Relaxed structures: P63/mmc Ti(0001) on Fm-3m Yb(111)

7 cells of Ti(0001) on 4 of Yb(111), with [1-540] along [10-1]; the film is strained by −2.4% and −2.4% in the plane and +1.5% along its normal. The learned potential PET-MAD placed the film on the substrate, for up to three pairs of terminations. DFT then relaxed up to 6 Å on each side of the interface, with the rest of the substrate held and the rest of the film rigid, and the same atoms of each slab alone.

The interface (Ti35Yb16), relaxed in r2SCAN+rVV10:
51
Lattice="7.5654 0 0 -3.7827 6.5518 0 0 0 35.84" pbc="T T F"
Yb -0.001 0.013 7.049
Yb 3.781 0.013 7.049
Yb -1.893 3.289 7.049
Yb 1.89 3.289 7.049
Yb 1.893 1.096 10.209
Yb 5.676 1.096 10.209
Yb 0.002 4.372 10.209
Yb 3.785 4.372 10.209
Yb 0.002 2.18 13.257
Yb 3.794 2.18 13.272
Yb 1.887 5.448 13.27
Yb -1.895 5.467 13.27
Yb 1.915 3.225 16.383
Yb -1.862 3.299 16.38
Yb -0.001 6.542 16.39
Yb 3.738 6.542 16.386
Ti 3.154 1.531 19.116
Ti 3.717 4.265 19.066
Ti -1.207 5.17 19.1
Ti 1.612 6.101 19.101
Ti 0.513 0.549 19.207
Ti 5.853 2.328 19.181
Ti 0.955 3.355 19.186
Ti -0.074 6.447 21.326
Ti 6.409 0.816 21.408
Ti 1.554 1.784 21.414
Ti 4.243 2.714 21.399
Ti -0.635 3.643 21.399
Ti 2.095 4.575 21.392
Ti -2.779 5.505 21.397
Ti 0.464 0.519 23.793
Ti 3.166 1.455 23.793
Ti 5.868 2.391 23.793
Ti 1.004 3.327 23.793
Ti 3.706 4.263 23.793
Ti -1.157 5.199 23.793
Ti 1.545 6.135 23.793
Ti 6.407 0.827 26.182
Ti 1.544 1.763 26.182
Ti 4.246 2.699 26.182
Ti -0.618 3.635 26.182
Ti 2.084 4.571 26.182
Ti -2.779 5.507 26.182
Ti -0.078 6.443 26.182
Ti 0.462 0.513 28.387
Ti 3.164 1.449 28.387
Ti 5.866 2.385 28.387
Ti 1.003 3.321 28.387
Ti 3.705 4.257 28.387
Ti -1.159 5.193 28.387
Ti 1.543 6.129 28.387

The strained slab of P63/mmc Ti(0001) alone (Ti35), relaxed in r2SCAN+rVV10:
35
Lattice="7.5654 0 0 -3.7827 6.5518 0 0 0 22.4" pbc="T T F"
Ti 0.471 0.523 6.595
Ti 3.174 1.46 6.595
Ti 5.874 2.395 6.597
Ti 1.011 3.331 6.595
Ti 3.713 4.266 6.598
Ti -1.15 5.205 6.596
Ti 1.55 6.138 6.596
Ti 6.416 0.836 8.79
Ti 1.552 1.772 8.79
Ti 4.254 2.708 8.793
Ti -0.61 3.645 8.79
Ti 2.092 4.58 8.791
Ti -2.771 5.516 8.791
Ti -0.069 6.453 8.792
Ti 0.472 0.523 11.2
Ti 3.174 1.459 11.2
Ti 5.876 2.395 11.2
Ti 1.013 3.331 11.2
Ti 3.715 4.267 11.2
Ti -1.149 5.203 11.2
Ti 1.553 6.139 11.2
Ti 6.416 0.831 13.59
Ti 1.552 1.767 13.59
Ti 4.254 2.703 13.59
Ti -0.609 3.639 13.59
Ti 2.093 4.575 13.59
Ti -2.771 5.511 13.59
Ti -0.069 6.447 13.59
Ti 0.471 0.517 15.794
Ti 3.173 1.453 15.794
Ti 5.875 2.389 15.794
Ti 1.012 3.325 15.794
Ti 3.713 4.261 15.794
Ti -1.15 5.197 15.794
Ti 1.552 6.133 15.794
